Relaxed crystal structures

Pb2FeTaO6 (I4mm), relaxed in HSE06:
{"group": "I4mm", "cell": {"a": 5.531, "c": 8.811}, "sites": [["Pb", "4b", 0, 0.5, 0], ["Fe", "2a", 0, 0, 0.2381], ["Ta", "2a", 0, 0, 0.713], ["O", "2a", 0, 0, 0.4481], ["O", "2a", 0, 0, 0.9196], ["O", "8c", 0.2491, 0.2491, 0.1778]]}

Bi2FeCrO6 (R3), relaxed in HSE06:
{"group": "R3", "cell": {"a": 5.541, "c": 13.811}, "sites": [["Bi", "3a", 0, 0, 0], ["Bi", "3a", 0, 0, 0.4957], ["Fe", "3a", 0, 0, 0.2204], ["Cr", "3a", 0, 0, 0.7128], ["O", "9b", 0.4488, 0.0204, 0.9517], ["O", "9b", 0.9846, 0.5582, 0.4496]]}

MnFeTi2O6 (R3), relaxed in HSE06:
{"group": "R3", "cell": {"a": 5.156, "c": 13.732}, "sites": [["Ti", "3a", 0, 0, 0], ["Ti", "3a", 0, 0, 0.501], ["Fe", "3a", 0, 0, 0.2871], ["Mn", "3a", 0, 0, 0.7794], ["O", "9b", 0.0544, 0.3411, 0.0621], ["O", "9b", 0.6605, 0.9519, 0.5631]]}

Bi2MnFeO6 (P1), relaxed in HSE06:
{"group": "P1", "cell": {"a": 5.808, "b": 5.805, "c": 5.488, "alpha": 60.25, "beta": 61.22, "gamma": 55.21}, "sites": [["Bi", "1a", 0, 0, 0], ["Bi", "1a", 0.4668, 0.5139, 0.5066], ["Fe", "1a", 0.2003, 0.2243, 0.2312], ["Mn", "1a", 0.7121, 0.7064, 0.7221], ["O", "1a", 0.024, 0.8882, 0.451], ["O", "1a", 0.3669, 0.4936, 0.9609], ["O", "1a", 0.4088, -0.0105, 0.9187], ["O", "1a", 0.8715, 0.4313, 0.0442], ["O", "1a", 0.9368, 0.3879, 0.5538], ["O", "1a", 0.5045, 0.898, 0.4317]]}

Pb2FeOsO6 (R3), relaxed in HSE06:
{"group": "R3", "cell": {"a": 5.607, "c": 13.76}, "sites": [["Pb", "3a", 0, 0, 0.272], ["Pb", "3a", 0, 0, 0.7701], ["Os", "3a", 0, 0, 0.0064], ["Fe", "3a", 0, 0, 0.513], ["O", "9b", 0.987, 0.4593, 0.2514], ["O", "9b", -0.0002, 0.5335, 0.7477]]}

Pb2FeRuO6 (R3), relaxed in HSE06:
{"group": "R3", "cell": {"a": 5.586, "c": 13.726}, "sites": [["Pb", "3a", 0, 0, 0.272], ["Pb", "3a", 0, 0, 0.7719], ["Ru", "3a", 0, 0, 0.0071], ["Fe", "3a", 0, 0, 0.5148], ["O", "9b", 0.987, 0.4633, 0.2514], ["O", "9b", 0.003, 0.528, 0.749]]}

Pb2FeOsO6 (I4mm), relaxed in HSE06:
{"group": "I4mm", "cell": {"a": 5.497, "c": 8.621}, "sites": [["Pb", "4b", 0, 0.5, 0], ["Fe", "2a", 0, 0, 0.2458], ["Os", "2a", 0, 0, 0.7053], ["O", "2a", 0, 0, 0.461], ["O", "2a", 0, 0, 0.9183], ["O", "8c", 0.2492, 0.2492, 0.1839]]}

Pb2FeOsO6 (Imma), relaxed in HSE06:
{"group": "Imma", "cell": {"a": 7.185, "b": 7.359, "c": 10.329}, "sites": [["Pb", "4a", 0, 0, 0], ["Pb", "4c", 0.25, 0.25, 0.25], ["Fe", "4d", 0.25, 0.25, 0.75], ["Os", "4b", 0, 0, 0.5], ["O", "4e", 0, 0.25, 0.4358], ["O", "4e", 0, 0.25, 0.8231], ["O", "16j", 0.1878, 0.0451, 0.623]]}

Pb2FeRuO6 (I4mm), relaxed in HSE06:
{"group": "I4mm", "cell": {"a": 5.458, "c": 8.739}, "sites": [["Pb", "4b", 0, 0.5, 0], ["Fe", "2a", 0, 0, 0.2448], ["Ru", "2a", 0, 0, 0.7044], ["O", "2a", 0, 0, 0.4549], ["O", "2a", 0, 0, 0.9099], ["O", "8c", 0.2493, 0.2493, 0.179]]}
